Relaxed structures: amorphous Ta79Sr21 oxide

A learned potential made each cell by melting and quenching, and DFT then relaxed it at 0 K.

A cell of the glass, with its volume free (O67Sr7Ta24), relaxed in r2SCAN+rVV10:
98
Lattice="10.9814 0 0 0 10.9814 0 0 0 10.9814" pbc="T T T"
O 5.044 5.198 0.01
O 3.503 0.055 0.326
O 6.587 2.692 0.323
Ta 1.832 6.074 0.642
O 0.773 7.695 0.56
Ta 10.081 8.637 0.784
O 8.226 9.544 0.828
O 9.149 6.816 1.107
O 6.235 7.935 1.111
O 9.137 3.532 1.248
O 3.526 7.249 1.197
Ta 10.88 2.182 1.495
O 2.473 4.409 1.46
Ta 5.48 6.353 1.526
O 1.487 1.078 1.946
O 7.07 5.182 1.927
O 0.087 5.3 1.917
Ta 3.202 0.091 2.121
O 9.832 0.859 2.084
Ta 7.2 2.93 2.123
O 4.28 1.804 2.169
Ta 9.172 5.338 2.269
O 7.32 1.113 2.419
O 9.987 9.194 2.557
O 1.947 9.476 2.61
O 4.401 9.596 2.684
Ta 8.314 10.412 2.68
O 1.921 6.528 2.933
Ta 3.253 8.133 3.05
O 0.445 3.086 3.093
Ta 1.531 4.669 3.258
O 4.826 6.689 3.282
O 7.037 9.361 3.292
O 5.901 3.222 3.529
O 8.483 3.559 3.532
Ta 4.154 2.413 4.027
O 9.102 5.972 4.012
Sr 0.548 0.202 4.091
O 3.138 0.825 4.122
O 3.174 4.018 4.09
O 9.104 10.752 4.449
Sr 7.663 7.804 4.873
O 0.662 4.899 4.976
O 2.962 8.035 4.964
Ta 7.887 4.252 5.229
O 6.724 5.625 5.374
O 0.313 7.695 5.535
O 1.429 2.377 5.704
O 6.916 0.256 5.787
Sr 4.42 6.119 5.844
O 9.667 1.728 5.851
O 4.582 2.227 5.908
O 5.625 8.538 5.886
O 1.493 10.273 6.135
O 7.04 2.955 6.186
O 9.49 4.474 6.248
Ta 8.689 0.121 6.328
Ta 10.976 6.053 6.356
O 8.958 9.171 6.381
Ta 1.865 8.547 6.527
Ta 10.936 2.962 6.553
Ta 5.973 1.479 7.043
O 1.848 6.351 7.088
Sr 2.693 1.111 7.317
O 9.538 6.789 7.498
O 4.982 10.856 7.494
Ta 5.422 8.906 7.639
O 0.407 4.57 7.727
O 3.406 8.653 7.666
O 5.672 6.942 7.836
O 7.762 1.155 7.928
O 0.1 1.97 8.083
O 0.556 8.507 8.125
Ta 9.656 8.677 8.118
O 9.835 10.656 8.125
O 4.107 5.01 8.193
O 7.327 9.059 8.39
Ta 2.16 5.009 8.707
O 5.565 2.098 8.812
O 7.119 4.387 8.837
O 2.466 3.23 8.945
O 1.65 0.027 9.133
Ta 5.763 5.558 9.16
Ta 10.976 0.669 9.563
Sr 9.199 5.424 9.671
Ta 7.278 1.529 9.846
O 5.191 8.822 9.781
O 9.185 8.22 9.916
O 2.827 6.388 9.975
O 7.05 6.797 9.999
Sr 2.715 9.022 10.119
O 9.097 1.498 10.205
O 0.795 5.17 10.235
O 6.735 10.868 10.339
Ta 6.974 8.756 10.373
O 0.586 2.117 10.721
Sr 3.876 2.573 10.841
O 10.766 10.167 10.838

A cell of the glass, with its volume free (O67Sr7Ta24), relaxed in r2SCAN+rVV10:
98
Lattice="11.3309 0 0 0 11.3309 0 0 0 11.3309" pbc="T T T"
Ta 2.889 5.902 0.037
O 7.066 7.282 0.089
O 4.663 6.315 0.297
Ta 2.508 9.587 0.324
Sr 0.79 2.017 0.524
O 2.476 4.108 0.512
O 4.432 8.821 0.831
Ta 5.177 10.857 0.901
Ta 8.855 3.912 1.002
O 7.066 3.469 1.424
O 3.271 11.099 1.505
O 9.171 8.077 1.623
O 2.49 6.06 2.024
O 6.03 0.887 2.102
O 9.76 2.479 2.131
O 1.715 9.331 2.149
O 3.595 2.442 2.16
O 9.74 4.988 2.343
Sr 0.311 7.231 2.261
Ta 5.473 2.868 2.376
Ta 2.697 4.119 2.571
Sr 4.842 7.218 2.615
O 0.875 3.558 2.694
O 4.781 4.608 2.683
O 1.018 0.796 2.784
O 5.424 10.031 2.789
O 7.081 6.873 3.239
Ta 2.201 10.91 3.248
Ta 8.416 8.101 3.366
Ta 10.379 3.535 3.596
O 8.039 9.94 3.608
Ta 5.665 0.155 4.012
O 5.693 2.267 4.108
O 10.047 7.413 4.083
O 3.793 0.28 4.197
O 8.465 3.714 4.373
O 2.758 4.432 4.443
O 1.382 6.917 4.805
O 11.165 4.84 4.852
O 4.44 6.745 4.874
O 1.481 10.136 4.886
O 7.557 0.747 4.956
O 10.331 2.28 5.086
Sr 6.755 5.486 5.264
Ta 2.879 6.045 5.532
O 7.928 8.24 5.457
O 5.969 10.296 5.543
O 9.875 10.653 5.609
Ta 8.395 2.276 5.675
Ta 10.892 6.598 5.666
Ta 7.968 10.067 5.653
O 9.04 5.984 6.212
Ta 0.221 10.269 6.294
O 11.165 8.37 6.407
O 7.062 3.271 6.611
Sr 0.557 3.301 6.892
O 0.855 0.704 6.972
O 2.556 4.765 7.041
O 5.132 5.134 7.107
O 3.044 7.216 7.151
O 9.087 1.66 7.36
O 11.26 5.867 7.4
Sr 4.62 9.199 7.432
O 8.103 10.117 7.562
Ta 9.216 5.557 8.062
O 3.157 11.107 8.138
O 4.895 2.281 8.247
O 0.618 9.892 8.195
Ta 6.114 3.799 8.34
Ta 3.714 5.713 8.337
O 9.917 3.848 8.42
O 7.403 5.347 8.391
O 5.873 11.098 8.791
Ta 1.335 0.27 8.851
Sr 0.637 7.596 9.027
O 9.539 7.039 9.124
O 6.435 8.544 9.056
Ta 4.365 0.828 9.338
O 11.167 1.41 9.335
Ta 9.242 2.08 9.264
O 4.29 7.323 9.326
O 7.466 2.906 9.361
Ta 7.57 10.175 9.387
O 4.793 4.591 9.535
O 2.181 5.608 9.597
O 8.479 0.464 9.891
O 2.5 1.486 9.855
O 8.868 9.121 10.305
O 3.91 10.363 10.498
O 1.237 10.518 10.64
Ta 5.568 7.995 10.694
O 9.776 2.913 10.975
O 5.095 1.144 11.114
Ta 9.14 7.361 11.103
O 8.776 5.41 11.193
O 2.151 7.76 11.225
O 6.475 9.922 11.192
O 10.958 7.116 11.309
